Relaxed surfaces of W4Mo5 (I4/mmm)

Miller indices refer to the conventional cell with roughly a = 9.5 Å, c = 3.2 Å. A slab's termination, or an adsorbate's site, needn't be the most stable one. Unless it was free, the lattice is the bulk crystal's, which may come from another functional.

A (110) slab with H added as an adsorbate (HMo20W16), relaxed in RPBE with the first 24 atoms held:
37
Lattice="6.3652 0 0 1.5913 6.7558 0 0 0 26.001" pbc="T T F"
W 1.591 0 6.214
W 4.774 0 6.214
Mo 3.183 2.229 6.199
Mo 6.365 2.229 6.199
Mo 1.591 4.527 6.199
Mo 4.774 4.527 6.199
Mo 0 0 8.373
Mo 3.183 0 8.373
W 1.591 2.252 8.354
W 4.774 2.252 8.354
W 3.183 4.504 8.354
W 6.365 4.504 8.354
W 1.591 0 10.624
W 4.774 0 10.624
Mo 3.183 2.253 10.622
Mo 6.365 2.253 10.622
Mo 1.591 4.503 10.622
Mo 4.774 4.503 10.622
W 0 0 12.877
W 3.183 0 12.877
Mo 1.591 2.253 12.879
Mo 4.774 2.253 12.879
Mo 3.183 4.503 12.879
Mo 6.365 4.503 12.879
Mo 4.777 0.002 15.126
W 6.365 2.245 15.145
Mo 3.18 6.755 15.125
W 3.184 2.252 15.153
W 1.591 4.503 15.155
W 4.773 4.504 15.152
W 0.005 0.004 17.298
Mo 1.597 2.212 17.329
Mo 4.775 2.217 17.331
Mo 3.181 4.532 17.317
Mo 6.364 4.535 17.302
W 4.766 6.73 17.284
H 3.18 2.942 18.414

A (110) slab with H added as an adsorbate (HMo20W16), relaxed in RPBE with the first 24 atoms held:
37
Lattice="6.3652 0 0 1.5913 6.7558 0 0 0 26.001" pbc="T T F"
W 1.591 0 6.214
W 4.774 0 6.214
Mo 3.183 2.229 6.199
Mo 6.365 2.229 6.199
Mo 1.591 4.527 6.199
Mo 4.774 4.527 6.199
Mo 0 0 8.373
Mo 3.183 0 8.373
W 1.591 2.252 8.354
W 4.774 2.252 8.354
W 3.183 4.504 8.354
W 6.365 4.504 8.354
W 1.591 0 10.624
W 4.774 0 10.624
Mo 3.183 2.253 10.622
Mo 6.365 2.253 10.622
Mo 1.591 4.503 10.622
Mo 4.774 4.503 10.622
W 0 0 12.877
W 3.183 0 12.877
Mo 1.591 2.253 12.879
Mo 4.774 2.253 12.879
Mo 3.183 4.503 12.879
Mo 6.365 4.503 12.879
Mo 1.591 0.003 15.136
Mo 4.774 0 15.138
W 3.184 2.252 15.145
W 6.364 2.251 15.145
W 4.773 4.498 15.142
W 1.592 4.503 15.154
W 3.182 0.013 17.288
W 6.365 0.016 17.306
Mo 1.588 2.21 17.309
Mo 4.776 2.233 17.318
Mo 3.195 4.506 17.321
Mo 6.354 4.5 17.319
H 1.589 5.199 18.414

A (110) slab with H added as an adsorbate (HMo20W16), relaxed in RPBE with the first 24 atoms held:
37
Lattice="6.3652 0 0 1.5913 6.7558 0 0 0 26.001" pbc="T T F"
W 1.591 0 6.214
W 4.774 0 6.214
Mo 3.183 2.229 6.199
Mo 6.365 2.229 6.199
Mo 1.591 4.527 6.199
Mo 4.774 4.527 6.199
Mo 0 0 8.373
Mo 3.183 0 8.373
W 1.591 2.252 8.354
W 4.774 2.252 8.354
W 3.183 4.504 8.354
W 6.365 4.504 8.354
W 1.591 0 10.624
W 4.774 0 10.624
Mo 3.183 2.253 10.622
Mo 6.365 2.253 10.622
Mo 1.591 4.503 10.622
Mo 4.774 4.503 10.622
W 0 0 12.877
W 3.183 0 12.877
Mo 1.591 2.253 12.879
Mo 4.774 2.253 12.879
Mo 3.183 4.503 12.879
Mo 6.365 4.503 12.879
Mo 1.592 0 15.137
W 3.183 2.254 15.15
W 1.588 4.503 15.145
W 4.776 4.507 15.143
Mo 6.365 6.749 15.129
W 6.366 2.252 15.154
Mo 1.593 2.25 17.316
Mo 4.772 2.245 17.297
Mo 3.179 4.484 17.297
Mo 6.368 4.517 17.318
W 4.785 6.74 17.309
W 7.948 6.735 17.309
H 1.592 0.642 18.404

A (110) slab with H added as an adsorbate (HMo20W16), relaxed in RPBE with the first 24 atoms held:
37
Lattice="6.3652 0 0 1.5913 6.7558 0 0 0 26.001" pbc="T T F"
W 1.591 0 6.214
W 4.774 0 6.214
Mo 3.183 2.229 6.199
Mo 6.365 2.229 6.199
Mo 1.591 4.527 6.199
Mo 4.774 4.527 6.199
Mo 0 0 8.373
Mo 3.183 0 8.373
W 1.591 2.252 8.354
W 4.774 2.252 8.354
W 3.183 4.504 8.354
W 6.365 4.504 8.354
W 1.591 0 10.624
W 4.774 0 10.624
Mo 3.183 2.253 10.622
Mo 6.365 2.253 10.622
Mo 1.591 4.503 10.622
Mo 4.774 4.503 10.622
W 0 0 12.877
W 3.183 0 12.877
Mo 1.591 2.253 12.879
Mo 4.774 2.253 12.879
Mo 3.183 4.503 12.879
Mo 6.365 4.503 12.879
Mo 4.763 0.001 15.115
W 3.182 2.257 15.143
W 4.774 4.498 15.143
Mo 3.194 6.755 15.115
W 6.365 2.234 15.157
W 1.592 4.522 15.157
W 3.183 0 17.258
Mo 1.591 2.238 17.301
Mo 4.772 2.239 17.313
Mo 3.184 4.517 17.313
Mo 6.366 4.518 17.301
W 0 0 17.413
H 0 0 19.176

A (110) slab with OH added as an adsorbate (HMo20OW16), relaxed in RPBE with the first 24 atoms held:
38
Lattice="6.3652 0 0 1.5913 6.7558 0 0 0 26.001" pbc="T T F"
W 1.591 0 6.214
W 4.774 0 6.214
Mo 3.183 2.229 6.199
Mo 6.365 2.229 6.199
Mo 1.591 4.527 6.199
Mo 4.774 4.527 6.199
Mo 0 0 8.373
Mo 3.183 0 8.373
W 1.591 2.252 8.354
W 4.774 2.252 8.354
W 3.183 4.504 8.354
W 6.365 4.504 8.354
W 1.591 0 10.624
W 4.774 0 10.624
Mo 3.183 2.253 10.622
Mo 6.365 2.253 10.622
Mo 1.591 4.503 10.622
Mo 4.774 4.503 10.622
W 0 0 12.877
W 3.183 0 12.877
Mo 1.591 2.253 12.879
Mo 4.774 2.253 12.879
Mo 3.183 4.503 12.879
Mo 6.365 4.503 12.879
Mo 1.588 0.003 15.114
Mo 4.779 0.005 15.12
W 6.366 2.235 15.133
W 3.188 2.249 15.162
W 1.59 4.491 15.165
W 4.774 4.487 15.157
W 0.008 0.036 17.291
Mo 6.367 4.511 17.294
Mo 3.176 4.575 17.334
W 4.765 6.673 17.271
Mo 1.611 2.175 17.357
Mo 4.763 2.202 17.362
O 3.193 3.026 18.811
H 3.199 3.191 19.768

A (110) slab with OH added as an adsorbate (HMo20OW16), relaxed in RPBE with the first 24 atoms held:
38
Lattice="6.3652 0 0 1.5913 6.7558 0 0 0 26.001" pbc="T T F"
W 1.591 0 6.214
W 4.774 0 6.214
Mo 3.183 2.229 6.199
Mo 6.365 2.229 6.199
Mo 1.591 4.527 6.199
Mo 4.774 4.527 6.199
Mo 0 0 8.373
Mo 3.183 0 8.373
W 1.591 2.252 8.354
W 4.774 2.252 8.354
W 3.183 4.504 8.354
W 6.365 4.504 8.354
W 1.591 0 10.624
W 4.774 0 10.624
Mo 3.183 2.253 10.622
Mo 6.365 2.253 10.622
Mo 1.591 4.503 10.622
Mo 4.774 4.503 10.622
W 0 0 12.877
W 3.183 0 12.877
Mo 1.591 2.253 12.879
Mo 4.774 2.253 12.879
Mo 3.183 4.503 12.879
Mo 6.365 4.503 12.879
W 3.183 2.256 15.143
W 6.366 2.254 15.139
W 4.775 4.491 15.117
Mo 3.18 6.746 15.139
Mo 6.368 6.745 15.141
W 1.595 4.503 15.17
W 6.353 0.057 17.329
Mo 1.587 2.139 17.318
Mo 4.78 2.257 17.304
Mo 3.213 4.499 17.341
Mo 6.336 4.473 17.338
W 4.781 6.748 17.273
O 1.603 5.25 18.782
H 1.602 5.423 19.739
